Relaxed structures: R-3m B6P(10-11) on Fd-3m C(110)

2 cells of B6P(10-11) on 6 of C(110), with [1-210] along [1-1-1]; the film is strained by +3.2% and +1.4% in the plane and −0.8% along its normal. The learned potential PET-MAD placed the film on the substrate, for up to three pairs of terminations. DFT then relaxed up to 6 Å on each side of the interface, with the rest of the substrate held and the rest of the film rigid, and the same atoms of each slab alone.

The interface (96 B, 132 C, 12 H and 16 P atoms), relaxed in r2SCAN+rVV10:
256
Lattice="5.0329 3.5588 0 -5.0329 7.1176 0 0 0 46.08" pbc="T T F"
H -0.001 1.197 6.702
H -1.259 3.25 6.703
H 1.258 3.25 6.703
H 3.774 3.25 6.703
H -2.518 4.755 6.702
H -0.001 4.755 6.702
H 2.515 4.755 6.702
H -3.775 6.809 6.703
H -1.259 6.809 6.703
H 1.258 6.809 6.703
H -2.518 8.314 6.702
H -0.001 8.314 6.702
C 0 1.797 7.614
C 2.516 1.797 7.614
C -1.258 2.65 7.614
C 1.258 2.65 7.614
C -2.517 5.356 7.614
C 0 5.356 7.614
C 2.516 5.356 7.614
C -3.775 6.209 7.614
C -1.258 6.209 7.614
C 1.258 6.209 7.614
C 0 8.915 7.614
C -1.258 9.768 7.614
C 0 0.886 8.843
C -1.259 3.561 8.842
C 1.258 3.561 8.842
C 3.774 3.561 8.842
C -2.517 4.444 8.843
C 0 4.444 8.843
C 2.516 4.444 8.843
C -3.775 7.12 8.842
C -1.259 7.12 8.842
C 1.258 7.12 8.842
C -2.517 8.003 8.843
C 0 8.003 8.843
C 0 1.778 10.098
C -1.259 2.669 10.098
C 1.258 2.669 10.098
C 3.774 2.669 10.098
C -2.516 5.337 10.098
C 0 5.337 10.098
C 2.517 5.337 10.098
C -3.775 6.227 10.098
C -1.259 6.228 10.098
C 1.258 6.228 10.098
C -2.516 8.896 10.098
C 0 8.896 10.098
C 0 0.89 11.353
C -1.258 3.559 11.353
C 1.258 3.559 11.353
C 3.775 3.559 11.353
C -2.517 4.449 11.353
C 0 4.449 11.353
C 2.517 4.448 11.353
C -3.775 7.118 11.353
C -1.258 7.118 11.353
C 1.258 7.118 11.353
C -2.517 8.007 11.353
C 0 8.007 11.353
C 0 1.779 12.611
C 2.516 1.779 12.611
C -1.258 2.669 12.611
C 1.258 2.669 12.611
C 3.775 2.669 12.611
C -2.517 5.338 12.611
C 0 5.338 12.611
C 2.517 5.338 12.611
C -3.775 6.228 12.611
C -1.258 6.228 12.611
C 1.258 6.228 12.611
C 0 8.897 12.611
C 0 0.89 13.869
C -1.258 3.559 13.869
C 1.258 3.559 13.869
C 3.775 3.559 13.869
C -2.517 4.449 13.869
C 0 4.449 13.869
C 2.517 4.448 13.869
C -3.775 7.118 13.869
C -1.258 7.118 13.869
C 1.258 7.118 13.869
C -2.517 8.007 13.869
C 0 8.007 13.869
C 0 1.779 15.127
C 2.516 1.779 15.127
C -1.258 2.669 15.127
C 1.258 2.669 15.127
C 3.775 2.669 15.127
C -2.517 5.338 15.127
C 0 5.338 15.127
C 2.517 5.338 15.127
C -3.775 6.228 15.127
C -1.258 6.228 15.127
C 1.258 6.228 15.127
C 0 8.897 15.127
C 0 0.89 16.386
C -1.258 3.559 16.386
C 1.258 3.559 16.386
C 3.775 3.559 16.386
C -2.517 4.449 16.386
C 0 4.449 16.386
C 2.517 4.448 16.386
C -3.775 7.118 16.386
C -1.258 7.118 16.386
C 1.258 7.118 16.386
C -2.517 8.007 16.386
C 0 8.007 16.386
C -0.006 1.779 17.63
C 2.509 1.797 17.638
C -1.253 2.663 17.634
C -2.513 5.34 17.623
C 2.517 5.318 17.646
C -3.766 6.224 17.624
C -1.261 6.235 17.641
C 0.008 8.894 17.64
C 1.242 2.677 17.665
C 0.001 5.345 17.67
C 1.262 6.218 17.653
C -1.253 9.776 17.654
C -0.007 0.847 18.91
C 3.791 3.513 18.947
C -1.247 3.62 18.915
C -2.512 4.427 18.9
C 2.522 4.362 18.912
C 1.267 7.126 18.912
C -3.768 7.165 18.891
C -1.269 7.164 18.873
C 0.009 7.987 18.894
C -2.521 8.052 18.877
C 1.245 3.565 18.973
C -0.017 4.493 18.974
C -1.214 2.547 19.907
C -3.742 6.103 19.92
C -0.035 1.845 19.995
C 2.545 5.348 19.985
C -2.545 5.443 19.967
C 1.291 6.214 20.122
C -1.37 6.332 20.13
C 0.075 8.851 20.13
C -2.517 8.887 20.187
C -1.188 9.751 20.242
C 1.201 2.64 20.268
C -0.085 5.459 20.294
P -2.286 7.533 21.449
P 2.36 5.934 21.63
B 0.764 3.258 21.791
B -0.259 4.731 21.753
B 0.376 8.626 21.766
B -0.677 10.082 21.851
B -1.061 3.252 22.317
B -3.899 6.641 22.297
B 1.249 4.785 22.553
B -1.145 8.523 22.553
B -3.32 5.137 23.118
B -0.089 0.467 23.244
B 0.12 2.212 23.194
B -1.564 4.73 23.201
B 0.156 7.541 23.222
B 1.733 3.305 23.317
B -0.04 5.771 23.3
B 3.422 2.91 23.378
B -1.121 3.218 24.095
B -3.829 6.629 24.073
B 1.187 4.81 24.229
B -1.081 8.519 24.22
B 0.564 3.207 24.634
B 0.654 8.579 24.584
B -0.464 4.707 24.796
B -0.421 10.046 24.806
P 2.505 5.889 25.155
P -2.538 7.652 25.152
P 1.3 2.221 26.096
P 1.324 7.581 26.08
B 4.256 3.402 26.429
B -0.777 5.182 26.429
B 3.214 4.875 26.627
B -1.819 6.654 26.627
B -0.111 1.364 27.096
B 2.62 3.271 27.093
B -2.413 5.05 27.093
B -0.111 6.702 27.096
B -1.179 4.08 27.913
B 0.39 5.193 27.909
B -4.643 6.972 27.909
B -1.179 9.418 27.913
B -1.35 2.314 28.026
B 2.117 4.759 28.026
B -2.916 6.538 28.026
B -1.35 7.653 28.026
B -0.109 1.344 28.843
B 2.621 3.252 28.842
B -2.412 5.032 28.842
B -0.109 6.682 28.843
B 4.325 3.3 29.311
B -0.707 5.079 29.311
B 3.282 4.773 29.507
B -1.751 6.553 29.507
P 1.2 2.381 29.851
P 1.2 7.719 29.851
P 0.005 4.073 30.781
P 0.005 9.411 30.781
B 2.954 5.244 31.127
B -2.079 7.023 31.127
B 1.912 1.378 31.326
B 1.912 6.717 31.326
B -1.413 3.205 31.794
B 1.317 5.112 31.791
B -3.715 6.892 31.791
B -1.413 8.544 31.794
B -0.913 1.696 32.607
B 2.551 4.142 32.611
B -2.482 5.922 32.611
B -0.913 7.035 32.607
B 0.815 1.262 32.725
B 2.381 2.377 32.724
B -2.652 4.156 32.724
B 0.815 6.6 32.725
B -1.411 3.185 33.542
B 1.318 5.094 33.54
B -3.715 6.873 33.54
B -1.411 8.523 33.542
B 3.023 5.141 34.009
B -2.01 6.921 34.009
B 1.98 6.615 34.205
B -3.053 8.394 34.205
P -0.102 4.222 34.55
P -0.102 9.561 34.55
P 3.739 4.135 35.466
P -1.294 5.914 35.466
B 1.642 1.756 35.846
B 1.642 7.094 35.846
B 0.61 3.216 36.025
B 0.61 8.554 36.025
B -0.013 1.615 36.485
B 2.331 3.271 36.48
B -2.702 5.05 36.48
B -0.013 6.953 36.485
B -2.216 3.546 37.322
B 1.243 5.991 37.325
B -3.79 7.77 37.325
B -2.216 8.884 37.322
B -0.548 3.088 37.392
B 1.12 4.266 37.387
B -3.913 6.045 37.387
B -0.548 8.427 37.392
B -0.065 1.564 38.258
B 2.398 3.304 38.255
B -2.635 5.084 38.255
B -0.065 6.902 38.258
B 1.634 1.772 38.612
B 1.634 7.11 38.612
B 0.687 3.116 38.651
B 0.687 8.455 38.651
P 3.716 4.167 39.41
P -1.317 5.946 39.41

The strained slab of R-3m B6P(10-11) alone (96 B and 16 P atoms), relaxed in r2SCAN+rVV10:
112
Lattice="5.0329 3.5588 0 -5.0329 7.1176 0 0 0 32" pbc="T T F"
P 3.14 4.961 6.88
P -3.051 8.376 6.883
B -0.178 4.314 7.583
B 0.268 9.021 7.556
B 0.863 2.841 7.662
B 4.263 3.371 7.679
B -0.988 2.854 7.936
B 1.469 4.59 7.935
B -3.971 6.941 7.945
B -1.391 8.765 7.946
B -3.333 5.203 8.607
B 0.034 7.585 8.608
B -1.572 4.607 8.677
B 0.011 5.726 8.677
B 0.125 2.155 9.127
B 1.756 3.309 9.126
B -0.085 0.46 9.181
B 3.425 2.942 9.182
B -1.149 3.192 9.732
B 1.204 4.855 9.731
B -3.791 6.585 9.722
B -1.115 8.478 9.723
B 0.636 8.502 10.105
B -0.483 4.747 10.34
B 0.527 3.318 10.351
B -0.378 9.935 10.472
P 2.485 5.885 10.763
P -2.523 7.628 10.754
P 1.295 2.237 11.724
P 1.311 7.552 11.653
B 4.251 3.39 12.033
B -0.782 5.169 12.033
B 3.209 4.862 12.232
B -1.824 6.642 12.232
B -0.116 1.351 12.7
B 2.614 3.258 12.697
B -2.419 5.038 12.697
B -0.116 6.69 12.7
B -1.185 4.068 13.517
B 0.384 5.18 13.513
B -4.649 6.96 13.513
B -1.185 9.406 13.517
B -1.355 2.302 13.63
B 2.112 4.746 13.631
B -2.921 6.526 13.631
B -1.355 7.64 13.63
B -0.114 1.331 14.448
B 2.615 3.24 14.446
B -2.418 5.019 14.446
B -0.114 6.669 14.448
B 4.32 3.287 14.915
B -0.713 5.067 14.915
B 3.277 4.761 15.111
B -1.756 6.54 15.111
P 1.195 2.369 15.456
P 1.195 7.707 15.456
P 0 4.06 16.385
P -0.001 9.398 16.385
B 2.949 5.231 16.732
B -2.084 7.011 16.732
B 1.907 1.366 16.93
B 1.907 6.704 16.93
B -1.419 3.193 17.399
B 1.312 5.1 17.396
B -3.721 6.879 17.396
B -1.419 8.531 17.399
B -0.918 1.684 18.212
B 2.546 4.13 18.216
B -2.487 5.909 18.216
B -0.918 7.022 18.212
B 0.81 1.249 18.329
B 2.376 2.364 18.328
B -2.657 4.143 18.328
B 0.81 6.588 18.329
B -1.416 3.173 19.146
B 1.313 5.081 19.145
B -3.72 6.86 19.145
B -1.416 8.511 19.146
B 3.018 5.129 19.613
B -2.015 6.908 19.613
B 1.975 6.602 19.81
B -3.058 8.382 19.81
P -0.107 4.21 20.154
P -0.107 9.548 20.154
P 3.733 4.122 21.071
P -1.299 5.901 21.071
B 1.637 1.743 21.45
B 1.637 7.081 21.45
B 0.605 3.203 21.629
B 0.605 8.542 21.629
B -0.019 1.602 22.089
B 2.326 3.258 22.085
B -2.707 5.038 22.085
B -0.019 6.941 22.089
B -2.221 3.533 22.927
B 1.238 5.978 22.93
B -3.795 7.758 22.93
B -2.221 8.871 22.927
B -0.553 3.076 22.996
B 1.115 4.253 22.992
B -3.918 6.032 22.992
B -0.553 8.414 22.996
B -0.07 1.551 23.862
B 2.393 3.292 23.86
B -2.64 5.071 23.86
B -0.07 6.889 23.862
B 1.629 1.759 24.217
B 1.629 7.097 24.217
B 0.681 3.104 24.255
B 0.681 8.442 24.255
P 3.711 4.154 25.015
P -1.322 5.933 25.015
